Relaxed crystal structures

Ca3Ga2O6 (I4/mmm), relaxed in r2SCAN+rVV10:
{"group": "I4/mmm", "cell": {"a": 3.756, "c": 18.887}, "sites": [["Ca", "2a", 0, 0, 0], ["Ca", "4e", 0, 0, 0.182], ["Ga", "4e", 0, 0, 0.398], ["O", "4e", 0, 0, 0.2999], ["O", "8g", 0, 0.5, 0.0816]]}

Ca3Ga2O6 (R-3m), relaxed in r2SCAN+rVV10:
{"group": "R-3m", "cell": {"a": 11.105, "c": 13.365}, "sites": [["Ca", "3a", 0, 0, 0], ["Ca", "6c", 0, 0, 0.2351], ["Ca", "9e", 0.5, 0, 0], ["Ca", "9d", 0.5, 0, 0.5], ["Ga", "18h", 0.1567, 0.8433, 0.5712], ["O", "18g", 0.2744, 0, 0.5], ["O", "18h", 0.1068, 0.8932, 0.686], ["O", "18h", 0.2482, 0.7518, 0.5486]]}
